Relaxed structures from a DFT study of randomly placed Ni atoms on Si sites in NiSi2 (Fm-3m); 2.9 per 100 lattice sites, or 4% of the Si sites

They can include metastable forms, forms that only their symmetry keeps from distorting, and reference structures, such as a clean host or a free molecule. Many lattices were held, and may come from another functional. Learned potentials proposed many of the starting structures, and made any amorphous part.

A periodic cell (75 Ni and 132 Si atoms), relaxed in PBEsol with the lattice free:
207
Lattice="5.3399 -7.9933 8.0407 -10.7671 -8.0705 -2.6991 8.0472 -8.0357 -10.7885" pbc="T T T"
Si -1.446 -14.802 -12.098
Ni -0.145 -16.22 -10.871
Ni 2.619 -13.255 -10.947
Ni 5.363 -10.742 -10.769
Ni -2.741 -13.419 -10.744
Si 1.306 -17.286 -9.455
Si -4.068 -14.74 -9.453
Ni 1.237 -14.721 -9.471
Ni 4.016 -14.712 -9.46
Si 3.996 -12.233 -9.454
Si -1.388 -17.457 -9.438
Si -1.208 -14.74 -9.446
Si 1.3 -12.218 -9.448
Si 6.699 -12.07 -9.432
Si -1.39 -12.045 -9.445
Si 4.009 -9.408 -9.433
Si 6.687 -9.391 -9.438
Ni -0.044 -18.791 -8.096
Ni -2.712 -16.062 -8.144
Ni -5.437 -13.397 -8.125
Ni 2.671 -10.777 -8.116
Ni -2.721 -10.688 -8.067
Ni 8.052 -10.725 -8.098
Ni 5.353 -8.021 -8.111
Ni 2.617 -16.168 -7.991
Ni -0.138 -13.286 -7.989
Ni 5.447 -13.316 -7.998
Si 1.292 -14.718 -6.893
Si 3.988 -14.725 -6.921
Si 1.367 -20.101 -6.78
Si -1.393 -17.431 -6.795
Si 3.98 -17.437 -6.753
Si -4.07 -14.734 -6.792
Si -1.398 -14.739 -6.76
Si -6.76 -12.073 -6.774
Si 4.012 -12.06 -6.751
Si -4.087 -12.046 -6.775
Si 3.997 -9.384 -6.797
Si 6.718 -9.354 -6.776
Si 4.017 -6.692 -6.76
Si 1.299 -17.464 -6.748
Si 6.706 -14.758 -6.746
Si 1.309 -12.05 -6.716
Si -1.411 -12.015 -6.684
Si 6.74 -12.033 -6.717
Si 9.392 -12.049 -6.717
Si -1.361 -9.393 -6.717
Si 1.344 -9.436 -6.747
Si -4.058 -9.331 -6.732
Ni -0.06 -16.122 -5.458
Ni 2.645 -18.789 -5.392
Ni 5.342 -16.082 -5.445
Ni -2.776 -13.406 -5.424
Ni 2.656 -13.396 -5.435
Ni 8.065 -13.382 -5.373
Ni -5.41 -10.713 -5.405
Ni -0.01 -10.714 -5.353
Ni 5.361 -10.674 -5.448
Ni -2.697 -8.06 -5.366
Ni 2.675 -8.044 -5.436
Si 6.65 -20.03 -4.318
Si 1.299 -14.755 -4.153
Si 1.144 -20.075 -4.067
Si 3.942 -20.111 -4.054
Si -1.398 -17.576 -4.091
Si 1.325 -17.39 -4.087
Si 3.985 -17.402 -4.104
Si 6.69 -17.388 -4.078
Si 9.395 -17.337 -4.063
Si -1.433 -14.838 -4.127
Si -4.08 -14.741 -4.06
Si 4.011 -14.717 -4.128
Si 6.682 -14.727 -4.089
Si 9.398 -14.711 -4.054
Si 12.119 -14.694 -4.132
Si -6.747 -12.084 -4.088
Si -4.073 -12.071 -4.055
Si -1.388 -12.088 -4.078
Si 4.019 -12.049 -4.106
Si 6.684 -12.035 -4.084
Si -9.418 -9.421 -4.053
Si 1.343 -9.374 -4.063
Si 4.05 -9.331 -4.096
Si 6.661 -9.294 -4.112
Si 1.327 -6.72 -4.065
Si 3.992 -6.672 -4.091
Si 1.313 -4.024 -4.066
Si -6.736 -9.364 -4.026
Si -4.064 -9.376 -4.029
Si -1.358 -9.397 -4.031
Si -4.053 -6.731 -3.98
Si -1.384 -6.706 -4.026
Si 1.325 -12.079 -3.918
Si 9.385 -12.022 -3.898
Ni -0.141 -13.525 -2.856
Ni 5.323 -18.745 -2.772
Ni 2.673 -16.02 -2.76
Ni 10.836 -13.437 -2.81
Ni 2.777 -10.631 -2.819
Ni 7.923 -10.594 -2.824
Ni -2.763 -16.126 -2.74
Ni 8.033 -16.019 -2.706
Ni -5.416 -13.405 -2.695
Ni 5.359 -13.371 -2.747
Ni -8.083 -10.787 -2.736
Ni -2.708 -10.763 -2.733
Ni -5.411 -8.059 -2.651
Ni 0.01 -8.058 -2.721
Ni 5.346 -7.958 -2.727
Ni -2.719 -5.364 -2.696
Ni 2.657 -5.367 -2.715
Ni 0.053 -18.624 -2.643
Ni 1.312 -12.075 -1.469
Si 1.293 -20.048 -1.373
Si -1.378 -17.382 -1.37
Si 3.978 -17.403 -1.419
Si 6.687 -17.446 -1.422
Si 1.326 -17.277 -1.367
Si -4.036 -14.729 -1.37
Si -1.408 -14.743 -1.404
Si 4.041 -14.737 -1.418
Si 6.659 -14.729 -1.38
Si 12.074 -14.702 -1.387
Si 1.297 -14.575 -1.406
Si 9.36 -14.513 -1.395
Si -1.197 -12.098 -1.361
Si 3.888 -12.05 -1.386
Si 6.786 -12.022 -1.399
Ni 9.381 -12.01 -1.377
Si 1.333 -9.57 -1.358
Si -9.449 -9.466 -1.397
Si -6.768 -9.405 -1.374
Si -4.041 -9.406 -1.372
Si -1.354 -9.409 -1.404
Si 4.016 -9.353 -1.395
Si 6.649 -9.364 -1.386
Si -1.351 -6.709 -1.389
Si 1.311 -6.742 -1.354
Si -4.037 -3.994 -1.399
Si -1.376 -4.04 -1.358
Si -6.737 -12.065 -1.347
Si -4.032 -12.044 -1.348
Si 3.994 -6.69 -1.347
Si 1.326 -4.056 -1.349
Si -6.757 -6.739 -1.169
Si -4.087 -6.684 -1.235
Ni -2.651 -8.079 -0.16
Ni 5.343 -16.128 -0.055
Ni 2.776 -13.51 -0.05
Ni -0.05 -16.001 -0.032
Ni -2.682 -13.371 -0.039
Ni 7.903 -13.432 0.036
Ni -5.419 -10.691 -0.025
Ni -0.133 -10.656 -0.002
Ni 5.311 -10.716 -0.049
Ni 2.656 -8.066 -0.023
Ni -0.033 -5.376 -0.005
Ni -0.021 -0.054 -0.017
Si 9.346 -11.989 1.11
Si -1.403 -17.368 1.277
Si 4.01 -14.757 1.312
Si -4.032 -14.693 1.296
Si -1.392 -14.711 1.337
Si 6.612 -14.728 1.315
Si 1.313 -14.585 1.3
Si -6.728 -12.021 1.325
Si -4.019 -12.004 1.286
Si 3.833 -12.022 1.305
Si 6.615 -12.035 1.315
Si 1.306 -9.515 1.323
Si 4.018 -9.361 1.332
Si 6.654 -9.365 1.29
Si -1.392 -9.332 1.295
Si -4.086 -9.163 1.277
Si -1.539 -6.708 1.321
Si 1.295 -6.741 1.325
Si 3.984 -6.692 1.317
Si 1.323 -4.035 1.331
Ni 1.349 -12.045 1.366
Si -1.259 -12.023 1.487
Ni -2.808 -10.589 2.545
Ni -5.341 -13.361 2.635
Ni 8.015 -10.676 2.628
Ni -2.751 -16.064 2.663
Ni -0.06 -13.534 2.705
Ni 5.289 -13.369 2.673
Ni -0.046 -8.028 2.655
Ni 5.375 -7.977 2.666
Ni 2.667 -5.345 2.678
Ni 2.735 -10.598 2.761
Si 1.162 -11.996 3.873
Si -4.083 -14.736 4.021
Si -3.899 -12.025 4.004
Si 3.954 -12.03 4.02
Si -1.385 -9.495 3.978
Si 1.34 -9.298 3.999
Si 4.036 -9.308 4.031
Si 6.691 -9.34 4.008
Si 1.304 -6.686 4.01
Si 4.044 -6.635 4.022
Si -1.424 -14.611 4.088
Ni -1.441 -11.986 4.053
Ni 5.347 -10.69 5.361
Ni 0.076 -10.551 5.38
Ni 2.697 -7.97 5.354
Ni -2.842 -13.488 5.459
Si 3.981 -9.364 6.695

A periodic cell (75 Ni and 132 Si atoms), relaxed in PBEsol with the lattice free:
207
Lattice="8.0474 8.0305 -5.3459 -10.7587 8.0443 -2.6956 0.0161 8.0417 13.4059" pbc="T T T"
Si -1.425 14.768 -6.832
Si -4.092 14.734 -6.695
Ni -0.007 10.708 -5.363
Ni -2.743 13.403 -5.358
Ni 7.899 8.104 -5.285
Si 4.01 12.03 -4.055
Si 1.325 12.058 -4.053
Si -1.37 14.721 -4.054
Si 4.034 6.697 -4.015
Si -4.048 9.352 -4.041
Si -1.37 9.382 -4.021
Si 1.312 9.372 -4.012
Si 4.013 9.371 -4.015
Si 6.668 9.414 -3.983
Si -6.733 9.533 -4.039
Ni -6.72 12.053 -4.015
Si -4.219 12.064 -4.029
Si -1.395 12.059 -4.045
Si 1.311 14.746 -4.048
Si -4.042 14.771 -4.029
Ni 2.602 5.462 -2.757
Ni -5.403 8.039 -2.699
Ni -0.062 8.042 -2.663
Ni -2.732 10.724 -2.695
Ni 2.662 10.724 -2.684
Ni -0.008 13.39 -2.703
Ni -2.674 16.096 -2.695
Ni 5.342 8.04 -2.646
Ni -8.167 10.609 -2.581
Ni -5.295 13.519 -2.589
Si -6.741 12.063 -1.522
Si -6.74 9.357 -1.355
Si -1.358 12.054 -1.361
Si 1.317 12.054 -1.351
Si -1.312 14.728 -1.366
Si 1.497 14.719 -1.354
Si -4.06 17.429 -1.379
Si -4.022 4.008 -1.332
Si -1.303 4.026 -1.319
Si 1.54 4.016 -1.299
Si 4.027 6.55 -1.33
Si -6.726 6.716 -1.337
Si -4.048 6.703 -1.322
Si -1.367 6.677 -1.28
Si 1.323 6.703 -1.332
Si -9.506 9.359 -1.322
Si -4.058 9.362 -1.345
Si -1.398 9.37 -1.329
Si 1.33 9.366 -1.344
Si 4.018 9.406 -1.34
Si 6.679 9.403 -1.316
Si -4.032 12.083 -1.348
Si 4.007 12.206 -1.32
Si -3.984 14.781 -1.302
Si -1.331 17.406 -1.349
Ni -5.396 10.747 -0.058
Ni -2.68 2.651 -0.036
Ni -5.376 5.369 -0.004
Ni 0.021 5.377 0.031
Ni -8.119 8.044 -0.023
Ni -2.713 8.024 0.031
Ni 2.708 8.034 -0.021
Ni -0.035 10.706 -0.024
Ni 5.34 10.748 0.005
Ni -2.661 13.393 0.023
Ni 0.021 16.044 -0.029
Ni -5.384 16.107 0.01
Ni -2.719 18.714 -0.032
Ni 2.565 13.29 0.107
Si 4.017 14.732 1.191
Si -1.331 3.992 1.304
Si 1.354 6.712 1.34
Si -9.407 9.416 1.321
Si -6.772 9.42 1.272
Si -4.051 9.4 1.315
Si -1.358 9.367 1.344
Si 1.384 9.415 1.303
Si 4.022 9.387 1.344
Si -4.039 12.03 1.329
Si -9.409 12.063 1.328
Si -6.737 12.064 1.284
Si -6.762 14.727 1.315
Si -4.052 14.73 1.33
Si -1.315 14.725 1.346
Si -4.046 17.433 1.349
Si -1.366 17.381 1.293
Si 1.344 17.4 1.337
Si -1.369 20.073 1.317
Si 1.324 4.005 1.36
Si 4.021 6.716 1.359
Si -1.344 12.037 1.368
Si 1.287 12.01 1.391
Si 4.015 12.067 1.363
Si 6.704 12.053 1.351
Si 1.343 14.742 1.376
Si -4.042 6.708 1.496
Si -1.34 6.723 1.507
Ni -2.686 5.241 2.559
Ni -5.479 8.146 2.561
Ni 0.1 8.151 2.596
Ni 5.367 13.426 2.639
Ni -0.095 18.677 2.59
Ni -2.761 21.341 2.582
Ni -0.035 2.709 2.737
Ni 2.672 5.356 2.667
Ni -8.058 10.744 2.671
Ni -2.698 10.682 2.691
Ni 2.695 10.72 2.725
Ni -5.396 13.374 2.653
Ni -0.013 13.385 2.733
Ni -2.696 16.059 2.654
Ni 2.696 16.099 2.697
Ni -4.078 6.723 4.03
Ni -1.301 6.701 4.039
Si 1.183 6.698 4.028
Si -4.028 9.201 4.028
Si -1.34 9.225 4.044
Si -6.71 9.402 4.004
Si 4.018 9.373 4.047
Si -4.037 12.016 4.012
Si -1.354 11.987 4.046
Si -6.715 12.052 4.044
Si 4.04 12.093 4.02
Si 6.688 12.067 3.975
Si -6.719 14.722 4.017
Si -4.036 14.712 3.975
Si 4.035 14.732 3.994
Si -1.339 14.761 4.02
Si 1.363 14.772 4.026
Si -6.75 17.428 4.004
Si -1.328 17.419 4.002
Si -4 17.457 3.979
Si 1.382 17.582 4.015
Si -4.017 20.101 4.017
Si -1.177 20.257 3.986
Si -1.348 4.202 4.056
Si 1.342 9.375 4.057
Si -9.348 12.046 4.076
Si 1.324 12.04 4.063
Ni -2.69 13.414 5.31
Ni -5.339 16.101 5.264
Ni -2.635 18.775 5.314
Ni 2.688 8 5.362
Ni -5.387 10.721 5.355
Ni -0.02 10.677 5.408
Ni 5.353 10.733 5.364
Ni -7.997 13.384 5.422
Ni 2.673 13.382 5.374
Ni 0.014 16.088 5.361
Ni 0.118 5.256 5.467
Ni -2.657 8.185 5.533
Ni 5.343 15.903 5.458
Ni 2.811 18.639 5.456
Ni -0.001 21.44 5.536
Si -1.301 6.703 6.562
Si -6.693 17.442 6.644
Si -3.972 17.393 6.64
Si 1.397 20.062 6.582
Si 1.405 6.639 6.75
Si -4.036 9.449 6.743
Si 1.354 9.352 6.723
Si 1.333 12.034 6.719
Si -4.079 12.12 6.67
Si -1.379 12.056 6.693
Si -1.337 14.716 6.685
Si 1.345 14.732 6.71
Si 6.875 14.689 6.712
Si -6.706 14.816 6.674
Si -4.001 14.789 6.654
Si 4.09 17.331 6.731
Si -1.322 17.437 6.685
Si 1.362 17.406 6.71
Si -3.995 20.087 6.678
Si -1.358 20.099 6.718
Si 4.038 12.059 6.75
Si 4.028 14.678 6.757
Si -6.69 12.075 6.876
Si -9.37 14.745 6.853
Si -1.35 9.399 6.966
Ni -5.256 18.67 7.932
Ni 0.122 7.932 8.004
Ni -2.806 10.888 8.026
Ni -0.023 13.37 8.031
Ni -5.326 13.569 7.966
Ni -2.636 16.071 8.031
Ni -7.974 16.202 7.963
Ni 2.683 10.728 8.058
Ni 5.382 13.356 8.09
Ni 2.668 16.062 8.077
Si -1.326 6.807 9.334
Ni -9.42 14.761 9.344
Si -3.825 9.359 9.404
Ni -1.331 9.406 9.389
Si 1.21 9.385 9.406
Si -1.344 11.906 9.436
Ni -6.675 12.04 9.353
Si -4.217 12.113 9.389
Si 1.345 12.064 9.396
Si -6.876 14.66 9.363
Si -1.356 14.686 9.397
Si 1.279 14.746 9.374
Si -4.032 14.753 9.396
Si 4.03 12.043 9.566
Ni -2.686 13.389 10.744
Ni 0.138 10.802 10.853
Si -1.328 9.37 11.887
Si 1.36 9.216 12.099

A periodic cell (75 Ni and 132 Si atoms), relaxed in PBEsol with the lattice free:
207
Lattice="-2.6571 -13.4143 -0.0092 -10.7156 2.6948 -8.0937 5.3093 -2.691 -13.4234" pbc="T T T"
Si -6.724 -12.048 -20.201
Ni -6.717 -9.333 -20.198
Si -6.712 -6.905 -20.189
Si -6.711 -4.06 -20.211
Si -4.066 -1.32 -20.189
Ni -8.066 -10.919 -18.855
Ni -5.368 -13.452 -18.825
Ni -2.696 -5.299 -18.78
Ni -5.405 -2.68 -18.845
Ni -5.295 -7.986 -18.73
Si -6.886 -9.358 -17.651
Si -6.715 -12.082 -17.498
Si -4.072 -12.063 -17.494
Si -9.445 -11.961 -17.466
Si -4.053 -9.387 -17.5
Si -6.689 -6.675 -17.47
Si -1.378 -6.673 -17.451
Si -6.738 -4.023 -17.5
Si -4.043 -3.973 -17.468
Si -6.765 -1.303 -17.506
Si -4.078 -1.34 -17.483
Si -1.356 -1.341 -17.47
Si -4.028 -6.666 -17.446
Si -1.33 -3.985 -17.449
Ni -5.412 -10.699 -16.182
Ni -8.076 -2.651 -16.177
Ni -2.717 -13.375 -16.128
Ni -0.083 -10.739 -16.132
Ni -2.696 -8.028 -16.106
Ni -7.971 -7.927 -16.068
Ni -5.366 -5.295 -16.11
Ni -0.024 -5.323 -16.13
Ni -2.706 -2.65 -16.113
Ni -5.414 0.002 -16.143
Si -9.362 -9.36 -14.945
Si -9.42 -12.071 -14.806
Si -6.708 -12.072 -14.846
Si -1.35 -12.076 -14.754
Si 1.329 -12.078 -14.783
Si -4.063 -12.031 -14.82
Si -6.717 -9.362 -14.835
Si -4.057 -9.394 -14.828
Si -1.373 -9.385 -14.777
Si 1.282 -9.369 -14.822
Si -9.52 -6.66 -14.788
Si -6.715 -6.652 -14.758
Si -4.04 -6.673 -14.787
Si -1.366 -6.67 -14.778
Si 1.303 -6.666 -14.789
Si -6.766 -3.992 -14.799
Si -4.038 -3.988 -14.761
Si -6.76 -1.325 -14.811
Si -4.069 -1.32 -14.792
Si -1.364 -1.337 -14.763
Si -1.393 -14.699 -14.725
Si -1.368 -4.003 -14.746
Si 1.307 -4.013 -14.749
Ni -5.364 -13.391 -13.476
Ni -8.033 -10.767 -13.518
Ni -2.725 -10.725 -13.458
Ni 2.552 -10.666 -13.524
Ni -5.332 -8.039 -13.463
Ni -0.042 -8.027 -13.482
Ni 2.684 -5.372 -13.464
Ni -5.424 -2.66 -13.464
Ni 0.003 -13.383 -13.4
Ni -8.078 -5.337 -13.426
Ni -2.706 -5.337 -13.416
Ni -0.055 -2.686 -13.397
Ni -8.071 -0.016 -13.418
Si -6.662 -9.443 -12.191
Si 1.303 -14.799 -12.111
Si -9.41 -12.063 -12.138
Si -6.72 -12.072 -12.134
Si -3.997 -12.106 -12.103
Si -1.338 -12.054 -12.087
Si -9.334 -9.437 -12.141
Si -4.02 -9.377 -12.092
Si 1.301 -9.368 -12.112
Si -1.386 -9.348 -12.104
Si 1.373 -6.772 -12.135
Si -6.707 -6.702 -12.125
Si -4.033 -6.7 -12.081
Si -1.364 -6.708 -12.099
Si -9.442 -4 -12.132
Si -6.713 -4.039 -12.094
Si -4.074 -4.005 -12.099
Si 1.328 -4.03 -12.113
Si 3.964 -4.032 -12.103
Si -9.392 -1.4 -12.127
Si 1.321 -1.352 -12.081
Si -6.743 -1.344 -12.085
Si -4.089 -1.3 -12.136
Si -1.379 -1.327 -12.087
Si 1.467 -12.047 -11.94
Si -9.376 -6.708 -11.94
Si -1.366 -4.022 -11.914
Ni -7.914 -8.164 -10.86
Ni 0.082 -5.46 -10.871
Ni -10.858 -5.286 -10.879
Ni -2.66 -13.455 -10.768
Ni -10.719 -10.752 -10.793
Ni -5.349 -10.774 -10.799
Ni -0.101 -10.628 -10.83
Ni 2.715 -8.111 -10.779
Ni -8.044 -2.74 -10.757
Ni -2.807 -2.585 -10.84
Ni -5.403 0.03 -10.761
Ni -2.697 -8.024 -10.74
Ni -5.376 -5.373 -10.748
Ni 2.607 -2.699 -10.72
Si -12.057 -9.402 -9.477
Si -9.33 -9.311 -9.489
Ni -9.345 -6.657 -9.482
Si 1.371 -6.724 -9.469
Si -4.003 -12.159 -9.447
Si -6.665 -12.099 -9.422
Si -1.2 -12.079 -9.427
Si -9.384 -12.035 -9.432
Ni 1.342 -12.021 -9.424
Si 1.334 -9.528 -9.415
Si -6.67 -9.426 -9.438
Si -4.034 -9.401 -9.438
Si -6.851 -6.721 -9.409
Si -4.09 -6.74 -9.408
Si -1.336 -6.572 -9.416
Si -9.384 -4.222 -9.441
Si -3.873 -4.055 -9.405
Si -6.681 -4.039 -9.405
Ni -1.367 -4.044 -9.419
Si 1.124 -4.028 -9.393
Si -1.358 -1.508 -9.379
Si -9.34 -1.42 -9.395
Si -6.711 -1.361 -9.432
Si -4.043 -1.323 -9.412
Si 1.303 -1.332 -9.359
Si -9.362 1.314 -9.429
Si -1.348 -9.333 -9.284
Si -11.914 -6.689 -9.329
Ni -2.74 -10.801 -8.214
Ni 0.086 -7.975 -8.168
Ni -8.007 -10.757 -8.095
Ni -10.696 -8.224 -8.124
Ni -5.39 -8.095 -8.073
Ni -10.692 -2.75 -8.085
Ni -5.356 -2.686 -8.1
Ni -8.013 -0.016 -8.055
Ni -2.674 -0.043 -8.064
Ni -0.074 -13.442 -7.968
Ni -2.789 -5.529 -7.994
Ni -7.965 -5.295 -7.963
Ni 0.029 -2.599 -7.939
Si -9.527 -6.693 -6.893
Si -1.38 -4.088 -6.906
Si -3.988 -12.08 -6.767
Si -9.349 -9.407 -6.764
Si -4.065 -4.093 -6.76
Si -6.641 -12.081 -6.743
Si -1.314 -11.849 -6.731
Si -6.676 -9.413 -6.73
Si -3.848 -9.404 -6.74
Ni -1.349 -9.394 -6.71
Si -1.37 -6.889 -6.724
Si -4.112 -6.757 -6.684
Si -6.718 -6.724 -6.727
Si 1.313 -6.707 -6.728
Si -9.345 -3.995 -6.7
Si -6.681 -3.982 -6.699
Si 1.308 -4.015 -6.712
Si -9.379 -1.357 -6.749
Si -4.018 -1.361 -6.745
Si -6.65 -1.326 -6.721
Si -6.673 1.332 -6.728
Si 1.318 -1.31 -6.638
Si -1.329 -1.318 -6.531
Ni -2.761 -2.785 -5.508
Ni -2.58 -13.26 -5.432
Ni -5.313 -10.742 -5.399
Ni -8.055 -8.061 -5.419
Ni -0.046 -5.356 -5.429
Ni -5.302 0.008 -5.373
Ni 0.143 -10.784 -5.291
Ni -2.809 -7.977 -5.278
Ni -5.417 -5.364 -5.342
Si -1.344 -9.388 -4.193
Si -6.677 -9.387 -4.08
Si -6.742 -6.723 -4.051
Si -1.4 -6.628 -4.069
Si -4.029 -4.005 -4.065
Si -1.336 -3.869 -4.088
Si -3.994 -12.188 -4.02
Si -6.665 -12.048 -4.036
Si -1.29 -12.038 -4.02
Si -4.012 -9.434 -4.004
Si -4.053 -6.654 -3.995
Si -3.819 -1.332 -4.048
Ni -1.353 -1.348 -4.021
Si 1.16 -1.326 -4.03
Ni -2.644 -10.721 -2.69
Ni -2.693 -5.277 -2.704
Ni 0.11 -2.806 -2.613
Ni -2.764 0.121 -2.583
Si -1.326 -1.353 -1.543
Si -1.367 -6.675 -1.379
Si -3.978 -12.044 -1.334
Si -1.299 -4.061 -1.342
Ni -0.018 -0.048 -0.041
